Relaxed structures: Fm-3m Co2MnSn(100) on Fm-3m TaN(100)

1 cell of Co2MnSn(100) on 2 of TaN(100), with [01-1] along [001]; the film is strained by +4.6% and +4.6% in the plane and −5.0% along its normal. The learned potential PET-MAD placed the film on the substrate, for up to three pairs of terminations. DFT then relaxed up to 6 Å on each side of the interface, with the rest of the substrate held and the rest of the film rigid, and the same atoms of each slab alone.

The interface (8 Co, 4 Mn, 12 N, 4 Sn and 12 Ta atoms), relaxed in r2SCAN+rVV10:
40
Lattice="3.1032 3.1032 0 -3.1032 3.1032 0 0 0 36" pbc="T T F"
N -0.277 3.003 6.572
N 2.826 3.003 6.572
Ta 1.272 1.448 6.933
Ta 1.272 4.551 6.933
Ta -0.238 3.025 8.858
Ta 2.865 3.025 8.858
N 1.314 1.476 9.109
N 1.314 4.58 9.109
N -0.301 3.011 11.113
N 2.802 3.011 11.113
Ta 1.259 1.462 11.324
Ta 1.259 4.565 11.324
N 1.082 1.669 13.401
Ta -0.395 3.15 13.389
N 1.472 4.383 13.402
Ta -0.151 6.008 13.384
Ta 1.363 1.407 15.461
Ta 1.206 4.666 15.462
N -0.204 2.97 15.692
N 2.769 3.101 15.704
N 1.29 1.478 17.629
N 1.273 4.598 17.629
Ta -0.257 3.024 17.967
Ta 2.82 3.05 17.952
Co 1.293 1.473 19.587
Co 1.282 4.587 19.588
Mn -0.264 3.031 21.038
Sn 2.836 3.034 21.097
Co 1.287 1.482 22.463
Co 1.285 4.586 22.461
Sn -0.266 3.034 23.902
Mn 2.836 3.034 23.917
Co 1.285 1.483 25.336
Co 1.285 4.586 25.336
Mn -0.266 3.034 26.745
Sn 2.837 3.034 26.745
Co 1.285 1.483 28.155
Co 1.285 4.586 28.155
Sn -0.266 3.034 29.564
Mn 2.837 3.034 29.564

The strained slab of Fm-3m Co2MnSn(100) alone (8 Co, 4 Mn and 4 Sn atoms), relaxed in r2SCAN+rVV10:
16
Lattice="3.1032 3.1032 0 -3.1032 3.1032 0 0 0 23.04" pbc="T T F"
Co 1.291 1.467 6.473
Co 1.29 4.572 6.473
Sn 2.841 3.019 7.95
Mn -0.261 3.019 7.997
Co 1.29 1.468 9.398
Co 1.29 4.571 9.398
Sn -0.262 3.019 10.818
Mn 2.842 3.019 10.796
Co 1.29 1.468 12.225
Co 1.29 4.571 12.225
Mn -0.262 3.019 13.634
Sn 2.841 3.019 13.634
Co 1.29 1.468 15.043
Co 1.29 4.571 15.043
Sn -0.262 3.019 16.453
Mn 2.841 3.019 16.453
